Relaxed surfaces of Ti3AlO (Cmcm)

Miller indices refer to the conventional cell with roughly a = 3.0 Å, b = 10.6 Å, c = 8.2 Å. A slab's termination, or an adsorbate's site, needn't be the most stable one. Unless it was free, the lattice is the bulk crystal's, which may come from another functional.

A (001) slab (4 Al, 4 O and 12 Ti atoms), relaxed in r2SCAN with the first 10 atoms held:
20
Lattice="3.0179 0 0 1.5089 5.3424 0 0 0 29.8161" pbc="T T F"
Al 3.018 2.699 11.599
Ti 1.509 4.993 11.599
Ti 1.509 1.396 13.479
O 0 0 13.723
Ti 3.018 3.946 13.968
Ti 3.018 0.35 15.848
Al 1.509 2.644 15.848
Ti 3.018 3.946 17.728
O 0 0 17.972
Ti 1.509 1.396 18.217
Al 1.509 2.702 7.204
Ti 3.018 0.439 7.494
Ti 3.018 3.9 9.194
O 1.509 5.327 9.518
Ti 1.509 1.413 9.72
Al 3.018 2.69 20.078
Ti 1.509 5.007 20.129
Ti 1.509 1.401 21.918
O 3.018 0.009 22.366
Ti 3.018 3.962 22.375

A (130) slab (10 Al, 10 O and 30 Ti atoms), relaxed in r2SCAN:
50
Lattice="7.0024 0 0 0 8.4979 0 0 0 25.0255" pbc="T T F"
Al 2.072 6.373 7.293
O 5.082 0.046 7.782
O 5.082 4.203 7.782
Ti 0.07 4.535 7.795
Ti 0.07 8.212 7.795
Ti 4.802 6.373 7.857
Ti 3.108 0.236 8.225
Al 1.13 2.124 8.207
Ti 3.108 4.013 8.225
Ti 5.352 2.124 8.286
Al 0.119 6.373 9.679
Ti 5.147 4.516 9.971
Ti 2.842 6.373 9.96
Ti 5.147 8.231 9.971
O 3.077 0.025 10.229
O 3.077 4.224 10.229
Ti 1.028 0.309 10.405
Ti 3.414 2.124 10.416
Ti 1.028 3.94 10.405
Al 6.081 2.124 10.82
Al 5.16 6.373 11.964
Ti 3.196 4.501 12.261
Ti 0.888 6.373 12.283
Ti 3.196 8.246 12.261
O 1.149 0 12.513
O 1.149 4.249 12.513
Ti 1.411 2.124 12.742
Ti 6.105 0.252 12.764
Ti 6.105 3.997 12.764
Al 4.141 2.124 13.061
Al 3.22 6.373 14.206
Ti 1.271 4.558 14.62
Ti 5.887 6.373 14.61
Ti 1.271 8.189 14.62
O 6.224 4.274 14.796
O 6.224 8.473 14.796
Ti 4.154 0.267 15.054
Ti 6.46 2.124 15.066
Ti 4.154 3.982 15.054
Al 2.18 2.124 15.346
Ti 3.95 6.373 16.739
Ti 6.193 4.485 16.8
Al 1.169 6.373 16.818
Ti 6.193 8.262 16.8
Ti 2.229 0.286 17.231
Ti 4.499 2.124 17.169
Ti 2.229 3.963 17.231
O 4.219 4.295 17.243
O 4.219 8.452 17.243
Al 0.227 2.124 17.732

A (131) slab (10 Al, 10 O and 30 Ti atoms), relaxed in r2SCAN with the first 20 atoms held:
50
Lattice="7.0024 0 0 1.951 8.8043 0 0 0 25.3418" pbc="T T F"
Ti 7.092 7.429 10.717
O 5.051 7.6 11.021
Ti 3.011 7.771 11.325
Ti 3.367 0.787 11.795
Ti 5.141 3.198 11.956
Al 6.093 0.7 12.115
O 3.1 2.897 12.132
Al 7.11 5.093 12.149
Ti 1.06 2.596 12.308
Ti 2.834 5.006 12.469
Ti 5.141 6.827 12.939
O 3.1 6.998 13.243
Ti 8.062 7.169 13.547
Ti 1.416 0.185 14.017
Ti 3.19 2.596 14.178
Al 4.142 0.098 14.337
O 1.149 2.295 14.354
Al 5.159 4.491 14.372
Ti 6.111 1.993 14.53
Ti 7.885 4.404 14.692
Al 3.061 1.936 7.567
Ti 7.358 2.129 7.579
O 6.994 4.173 7.552
Al 3.98 6.342 7.645
Ti 2.03 4.408 7.662
Ti 4.995 3.877 7.974
Ti 6.711 6.167 8.189
Ti 2.015 8.039 8.573
O 7 8.138 8.723
Ti 4.975 8.437 9.129
Ti 5.33 1.34 9.379
Ti 7.068 3.823 9.754
Al 1.029 1.288 9.942
O 5.013 3.468 9.938
Al 2.068 5.708 9.933
Ti 2.971 3.161 10.035
Ti 4.796 5.621 10.234
Ti 3.224 6.181 15.217
O 8.184 6.403 15.436
Ti 6.106 6.639 15.833
Ti 8.427 8.42 16.157
Ti 1.147 2.01 16.337
Ti 4.177 1.342 16.644
Al 4.093 8.328 16.605
O 6.172 1.649 16.716
Ti 5.907 3.748 16.739
Al 3.121 3.807 16.813
Ti 8.114 5.61 17.251
O 6.157 5.476 17.69
Ti 4.273 5.943 17.786

A (010) slab (12 Al, 12 O and 36 Ti atoms), relaxed in r2SCAN:
60
Lattice="6.0358 0 0 0 8.4979 0 0 0 30.7271" pbc="T T F"
O 0 4.448 7.535
O 0 8.299 7.535
Ti 0.007 6.373 7.852
Ti 3.013 6.373 8.114
Ti 1.458 0.228 8.715
Ti 4.581 0.229 8.715
Ti 1.458 4.021 8.715
Ti 4.581 4.02 8.715
Al 3.019 2.124 10
Al 0.002 2.124 10.055
Al 1.438 6.373 10.129
Al 4.598 6.373 10.126
Ti 0 4.481 11.317
Ti 3.018 4.529 11.252
Ti 3.018 8.218 11.252
Ti 0 8.266 11.317
Ti 1.516 2.124 12.326
Ti 4.521 2.124 12.323
O 1.525 0.011 12.696
O 4.511 0.011 12.695
O 1.525 4.238 12.696
O 4.511 4.237 12.695
Ti 1.506 6.373 13.045
Ti 4.53 6.373 13.049
Ti 3.019 0.265 14.092
Ti 6.035 0.268 14.086
Ti 3.019 3.984 14.092
Ti 6.035 3.981 14.086
Al 0.002 6.373 15.325
Al 3.016 6.373 15.325
Al 1.507 2.124 15.402
Al 4.529 2.124 15.402
Ti 1.51 4.517 16.641
Ti 4.525 4.514 16.635
Ti 1.51 8.23 16.641
Ti 4.525 8.233 16.635
Ti 0.003 2.124 17.682
Ti 3.015 2.124 17.678
O 3.033 4.26 18.032
O 6.02 4.26 18.031
O 3.033 8.486 18.032
O 6.02 8.487 18.031
Ti 3.024 6.373 18.404
Ti 6.029 6.373 18.401
Ti 1.508 0.232 19.41
Ti 1.508 4.017 19.41
Ti 4.527 0.28 19.475
Ti 4.527 3.969 19.475
Al 0.071 2.124 20.598
Al 2.947 2.124 20.602
Al 1.507 6.373 20.672
Al 4.526 6.373 20.727
Ti 0.051 4.477 22.012
Ti 2.964 4.478 22.012
Ti 0.051 8.27 22.012
Ti 2.964 8.269 22.012
Ti 4.532 2.124 22.613
Ti 1.502 2.124 22.875
O 1.509 0.199 23.192
O 1.509 4.05 23.192
